Relaxed structures from a DFT study of an O vacancy near the interface of amorphous SiO2 on amorphous InGaZnO4

They can include metastable forms and reference structures, such as a clean host or a free molecule. Learned potentials proposed many of the starting structures, and made any amorphous part.

A periodic cell (Ga40In40O299Si70Zn40, charge -2), relaxed in HSE06:
489
Lattice="11 11 0 -11 11 0 0 0 26.3236" pbc="T T T"
O -6.277 10.311 0.007
O -3.468 9.975 0.142
Si -1.791 9.965 0.136
O 4.631 10.554 0.102
Si 9.32 10.106 0.217
O 7.671 9.885 0.337
O -4.441 15.521 0.287
O -4.083 12.825 0.392
O 6.712 12.852 0.387
Zn -2.054 12.973 0.443
O -1.174 11.375 0.481
O 4.599 14.663 0.527
O 1.522 18.509 0.505
O 1.156 7.603 0.574
O 1.993 13.522 0.619
O -6.467 13.8 0.607
Zn 0.274 5.768 0.669
O 1.982 10.515 0.711
Ga 6.295 11.069 0.676
Ga -4.792 11.185 0.724
O 9.76 11.555 0.654
Zn 8.802 13.151 0.671
Zn 0.353 16.891 0.659
O 1.942 2.579 0.772
In -5.694 5.737 0.824
O -8.897 10.482 0.837
O -1.66 5.95 1.015
In 5.74 6.514 1.043
O -4.47 7.398 1.142
O 3.813 7.742 1.068
O -1.015 19.97 1.199
O -1.297 8.906 1.263
O -1.509 17.059 1.268
Zn 3.305 3.707 1.825
In -2.71 18.693 1.754
Zn 2.924 14.831 1.868
Ga 0.867 19.731 1.924
O -1.92 14.219 1.973
In -2.577 7.389 2.091
Ga 0.474 8.608 2.076
In 1.68 11.976 2.08
In -9.179 12.043 2.212
O 1.05 15.751 2.208
O -2.022 3.169 2.3
O 0.868 4.817 2.278
O 4.387 5.342 2.445
Zn 4.416 9.297 2.354
O -5.026 10.792 2.48
O 5.981 10.783 2.471
O 4.277 16.395 2.626
Zn -6.463 9.411 2.737
O -8.314 8.499 2.82
Ga -0.355 14.659 2.81
Ga -0.384 3.629 2.935
O 2.034 8.235 3.118
O 0.5 10.297 3.095
O 3.339 10.747 3.137
O 0.693 21.304 3.113
O -0.526 7.352 3.18
Zn -3.141 13.433 3.208
O 3.031 13.407 3.249
O -4.986 13.827 3.213
O 5.933 13.878 3.178
O 0.07 18.536 3.179
O 0.375 13.057 3.316
O 0.422 2.051 3.436
Zn 3.456 6.903 3.433
O -7.558 10.956 3.38
O -7.882 13.538 3.437
Zn 7.757 13.459 3.561
O 8.05 8.622 3.682
In 4.829 12.171 3.686
Ga -5.481 15.526 3.702
Zn 3.603 17.994 3.696
O -3.009 8.552 3.799
Ga 5.529 15.558 3.773
O -3.987 5.673 3.921
Zn 0.678 5.964 3.939
Zn -3.685 10.324 3.866
O -4.025 16.604 3.915
Zn 0.767 16.904 3.921
O 4.969 8.115 3.958
Zn 7.177 10.32 4.004
In -6.036 12.236 4.007
Ga 2.052 9.826 4.112
Ga -8.834 9.858 4.162
O -2.511 11.873 4.184
O -5.955 8.228 4.289
O 8.395 11.807 4.395
O -0.728 15.524 4.457
In -0.447 0.594 4.648
O -0.74 4.522 4.586
In -0.434 11.629 4.627
Zn 6.731 7.399 4.724
In -1.136 19.156 4.726
O 2.363 6.141 4.92
In -1.209 8.22 4.915
O 2.389 17.173 4.936
Zn -4.285 7.405 4.956
Ga 2.472 13.223 5.025
Ga -8.533 13.209 5.141
O -4.911 10.935 5.284
O 5.636 10.863 5.264
O 1.734 11.545 5.297
In -2.643 4.975 5.426
O -9.32 11.562 5.414
O -6.284 15.569 5.386
O 4.776 15.727 5.45
In -2.655 15.939 5.354
O 4.274 13.08 5.612
O 7.246 14.202 5.632
O -8.432 9.027 5.718
O 2.641 9.051 5.694
O -3.774 14.192 5.678
O -0.444 20.805 5.69
Zn 4.748 9.095 5.753
O -0.391 9.855 5.751
O -2.463 17.948 5.816
O -6.824 12.905 5.912
O -2.473 6.96 5.992
Zn -6.037 9.339 5.961
O 0.167 7.045 6.124
O 1.819 14.59 6.08
O 0.129 18.01 6.099
O 1.82 3.575 6.241
Ga 3.11 4.968 6.215
O -0.871 1.858 6.331
Zn -0.161 3.671 6.337
In -3.142 12.278 6.327
O -0.936 12.867 6.272
Zn -0.165 14.664 6.276
Ga 3.112 15.991 6.258
Ga 1.907 7.523 6.443
In 8.008 12.378 6.49
Ga 1.831 18.525 6.494
O 6.105 7.913 6.744
Ga -5.417 14.517 6.704
Ga 5.566 14.535 6.699
Ga 4.659 11.742 6.883
O -4.822 7.971 6.967
O 8.069 10.428 7.188
In -9.092 10.489 7.248
In 2 10.498 7.236
O -1.573 4.795 7.339
O -2.809 10.483 7.331
O -1.612 15.777 7.272
O 3.126 6.43 7.379
O 2.921 17.378 7.445
Ga -1.002 6.641 7.535
O 4.275 10.063 7.535
Ga -1.063 17.63 7.478
Zn -1.065 20.817 7.529
Zn -0.941 9.869 7.629
O -6.813 10.152 7.569
Ga -6.573 11.972 7.612
O -4.947 12.818 7.62
O 6.035 12.76 7.593
O -4.464 4.902 7.695
Ga 7.405 8.794 7.734
O -4.546 15.918 7.715
O 2.954 12.245 7.817
O 3.94 14.91 7.825
Ga -3.472 8.851 7.852
O -7.064 14.918 7.883
Zn 5.311 6.603 8.028
O 1.587 8.616 8.157
O -8.316 12.25 8.207
O -1.893 19.126 8.216
O 1.554 19.627 8.204
O -1.771 8.166 8.307
Zn -0.677 12.683 8.292
Zn -0.635 1.676 8.384
Zn -5.312 6.63 8.396
O -10.794 10.948 8.437
O -2.565 13.217 8.404
O 8.471 13.255 8.429
Ga 2.443 13.874 8.386
Ga 2.394 3.022 8.493
O 0.35 11.038 8.451
Ga -3.076 4.027 8.6
O 0.599 14.234 8.648
Ga -3.095 15.033 8.563
O 0.561 3.245 8.779
O 0.378 6.139 8.775
O 0.291 17.174 8.778
In 2.281 6.981 9.377
O 6.797 9.171 9.448
Ga -4.258 12.48 9.389
Ga 6.521 12.473 9.442
In 2.251 17.942 9.384
O -6.674 7.619 9.514
O 4.361 7.625 9.464
O -4.177 9.15 9.545
In 4.688 9.632 9.623
Ga -0.222 15.641 9.599
Ga -0.236 4.672 9.662
In -6.294 9.609 9.676
O -6.016 11.691 9.709
Zn 4.746 15.087 9.751
Zn -6.13 15.176 9.801
O -4.386 14.284 9.926
O 6.531 14.301 9.903
O -2.062 15.809 9.914
O -2.074 4.834 9.954
Zn 0.925 9.632 9.989
O 4.974 11.626 10.024
Zn 0.88 20.608 9.97
O 3.083 13.928 10.188
O -7.848 14.022 10.268
O -4.679 6.177 10.433
O -4.728 17.01 10.537
O 3.455 5.587 10.557
O 3.496 16.514 10.551
In 8.288 9.765 10.732
O 7.667 11.777 10.705
In -2.668 9.694 10.842
O -8.165 10.108 10.768
O 2.783 10.088 10.756
O -0.701 10.329 10.831
O -3.349 11.71 10.791
O 10.28 10.32 10.875
In -7.816 12.112 11.016
O 1.367 7.953 11.088
In 3.198 12.073 11.098
O 1.379 18.963 11.089
Ga -3.061 5.829 11.22
Ga -3.058 16.766 11.22
O 0.519 4.94 11.331
Ga -6.222 6.711 11.307
Ga 4.788 6.729 11.29
O 0.533 15.913 11.278
O -1.201 13.444 11.428
O -1.207 2.456 11.466
Zn 2.375 4.284 11.518
Zn 2.353 15.211 11.473
O -1.987 7.228 11.681
In 7.758 13.648 11.746
O -1.972 18.169 11.662
In -3.232 13.624 11.771
Ga -0.384 0.85 11.883
Ga -0.37 11.852 11.853
O 1.311 1.537 12.018
O 4.737 8.46 12.045
O 1.322 12.55 12.036
O -6.257 8.453 12.091
In 0.13 17.86 12.329
In 0.143 6.865 12.363
O -5.234 13.471 12.361
O 5.768 13.49 12.386
Zn -0.427 3.81 12.635
O -3.362 4.602 12.562
Zn -0.439 14.801 12.595
O -3.31 15.56 12.604
In -8.301 8.892 12.714
In 2.696 8.875 12.707
O 7.569 9.492 12.66
O -3.43 9.466 12.755
O 4.578 5.678 13.072
O -7.35 12.135 13.094
O 4.612 16.683 13.052
O 3.653 12.136 13.16
O 2.207 6.835 13.392
O -1.037 10.997 13.408
O 2.503 15.144 13.42
O 2.228 17.829 13.359
Zn -2.472 18.936 13.416
O 2.468 4.155 13.457
Zn -2.478 7.904 13.503
Ga -5.232 9.186 13.529
Ga 5.784 9.191 13.462
O 9.966 11.003 13.461
Si -5.833 12.53 13.56
Si 5.182 12.532 13.582
O -0.694 5.466 13.71
O -0.592 8.342 13.708
O -5.03 11.117 13.682
O 5.99 11.119 13.668
Zn -3.054 11.18 13.695
Zn 7.96 11.177 13.686
O -0.701 16.448 13.651
O -0.59 19.349 13.717
O -9.603 10.067 13.803
O 1.387 10.061 13.787
Si 3.142 5.601 13.896
In -4.991 15.219 13.869
In 6.022 15.216 13.896
Si 3.16 16.596 13.861
In 1.95 2.062 14.011
O -2.722 13.055 14.016
In 1.942 13.079 14.036
O 8.273 13.074 13.997
O -0.104 13.663 14.141
O -0.102 2.663 14.161
Si -0.152 9.828 14.16
Si -0.137 20.825 14.195
O -4.267 7.803 14.44
O 6.763 7.823 14.375
O 4.148 9.202 14.491
O -6.864 9.243 14.558
O -5.811 13.543 14.79
O 5.211 13.536 14.818
Si -1.5 2.522 14.976
Si -1.487 13.512 14.979
Si -1.195 5.426 15.243
Si -1.2 16.424 15.185
O -2.296 17.606 15.419
O -4.619 5.339 15.509
O 3.428 5.631 15.488
O -2.294 6.617 15.457
O -1.856 14.991 15.546
O -4.64 16.366 15.469
O 3.463 16.62 15.451
O -1.877 3.996 15.552
Si -3.933 6.744 15.643
Si -3.929 17.759 15.586
O -0.676 9.973 15.705
O -0.596 20.999 15.762
Si 4.133 9.7 16.041
O -8.839 13.025 15.987
O 2.111 13.02 16.017
Si -6.878 9.746 16.11
O 0.084 16.686 16.114
O -1.232 1.535 16.221
O 0.052 5.653 16.231
O -1.206 12.506 16.21
O 5.439 10.625 16.256
O -5.594 10.705 16.327
O 2.822 10.531 16.439
O 7.944 10.771 16.511
O -8.202 10.543 16.552
O -3.084 10.825 16.587
Si -1.467 10.985 16.682
Si 9.546 11.009 16.688
Si 3.645 5.137 17.015
O 6.71 7.432 17.009
Si 3.643 16.144 16.991
O -4.278 7.404 17.074
O -6.68 8.525 17.134
O 4.283 8.486 17.082
Si 2.544 11.979 17.134
O -6.554 14.76 17.08
O 4.436 14.762 17.075
Si 6.549 11.21 17.245
Si -8.492 12.028 17.17
Si -4.474 11.254 17.332
O 6.371 12.81 17.414
O -4.675 12.845 17.567
O 2.147 16.007 17.609
Si 0.625 16.542 17.61
O 2.168 4.982 17.675
Si 0.648 5.519 17.71
Si 5.326 7.522 17.843
O 4.521 6.137 17.943
Si -5.67 7.528 17.892
Si 5.012 13.547 17.938
O 4.503 17.15 17.929
O 3.861 12.417 17.983
Si -6.047 13.591 18.042
O -7.212 12.474 18.077
O -0.971 10.691 18.184
O 9.945 10.835 18.234
O -9.704 11.947 18.232
O 1.408 11.78 18.259
O 0.581 18.032 18.255
O 0.626 7.007 18.354
O -0.342 15.559 18.458
O -0.274 4.553 18.621
O 6.456 10.555 18.717
O -4.539 10.555 18.785
Si 0.022 11.654 19.032
Si -0.023 0.737 19.103
O -0.781 13.042 19.099
O 5.786 8.083 19.297
O -0.775 2.122 19.447
O -5.212 8.087 19.352
O 5.364 14.113 19.422
O -5.776 14.229 19.513
O 2.602 19.099 19.626
O 2.638 8.103 19.688
Si -0.613 14.523 19.665
Si 1.146 18.393 19.711
Si 1.16 7.447 19.797
Si -0.535 3.634 19.919
Si -5.12 9.611 19.944
Si 5.914 9.598 19.885
O 3.082 15.016 20.344
O -6.655 9.949 20.353
O 4.404 9.948 20.381
O 0.176 8.524 20.48
O -10.664 11.018 20.49
O 0.303 11.114 20.523
O -1.927 14.886 20.523
O 1.3 17.018 20.525
O 0.166 19.4 20.503
Si 4.655 14.884 20.634
O 0.635 14.501 20.682
O -1.831 4.176 20.751
O 3.161 4.321 20.773
O 1.247 6.172 20.767
Si -6.273 14.972 20.842
O 5.194 16.397 20.838
O 0.727 3.655 20.928
Si -7.669 8.819 20.887
Si 3.371 8.844 20.933
Si 1.754 15.574 21.049
O -5.55 16.419 21.081
O 6.846 9.74 21.182
O -4.264 9.813 21.287
Si 1.762 4.789 21.392
Si 0.634 9.795 21.381
Si 0.616 20.706 21.364
O -8.815 9.558 21.742
O 2.208 9.621 21.749
O -6.942 7.673 21.775
O 4.097 7.694 21.831
O 4.863 14.096 22.024
Si -5.991 6.408 22.081
O -6.019 14.034 22.123
Si -2.22 15.049 22.101
Si -2.182 4.066 22.323
Si 5.059 6.462 22.252
O -2.553 16.609 22.308
O -4.505 6.922 22.392
O 6.238 11.996 22.439
O -3.443 14.097 22.532
Si 6.832 10.511 22.628
O 7.434 14.303 22.558
O 1.947 15.745 22.63
O -0.159 20.79 22.747
O -2.126 8.098 22.818
O -0.155 9.839 22.77
Si -4.226 10.395 22.818
O 6.413 7.111 22.854
O -4.88 11.869 22.922
Si 6.071 13.506 22.91
O 1.854 5.046 22.991
O 8.394 10.694 23.038
O -0.908 14.725 22.985
O -2.152 19.119 23.018
O -0.916 3.424 23.075
O -2.373 5.515 23.072
O -2.644 10.641 23.14
Si -4.836 13.47 23.066
Si -3.156 6.944 23.234
O 4.371 16.586 23.349
Si -3.019 17.791 23.271
Si -1.562 9.491 23.445
O 4.34 5.635 23.46
Si 9.44 9.553 23.479
O -4.888 9.363 23.839
O 5.998 9.798 23.768
Si 2.895 16.096 23.87
Si 2.949 5.19 24.18
O 5.706 13.696 24.477
Si -0.507 14.572 24.546
Si -0.445 3.473 24.632
O -5.098 13.926 24.587
O 0.646 13.438 24.661
O 2.306 17.396 24.655
O 0.763 2.426 24.79
O -3.47 6.968 24.826
O 2.908 14.737 24.759
O -3.04 17.461 24.824
O 2.995 3.745 24.91
In 5.727 8.221 24.99
O -1.351 9.341 25.028
O 2.844 11.946 24.993
O -1.265 20.641 25.046
O -8.22 9.123 25.081
O -0.148 4.98 25.191
O 2.903 9.03 25.241
O -8.072 11.958 25.153
O 2.71 6.344 25.313
Si 2.13 13.396 25.329
O -1.923 14.15 25.272
O -0.168 15.939 25.332
O -1.849 3.174 25.417
Si 2.233 2.411 25.503
In -2.38 5.268 25.601
In -4.875 8.46 25.657
Si 2.693 18.601 25.675
Si -7.886 10.512 25.905
Si 3.089 10.567 25.879
Si 5.896 14.117 26.032
O -4.241 4.515 26.142
O -6.754 7.266 26.127
In -2.426 16.012 26.129
Si 2.644 7.719 26.224
Si -5.093 14.067 26.21
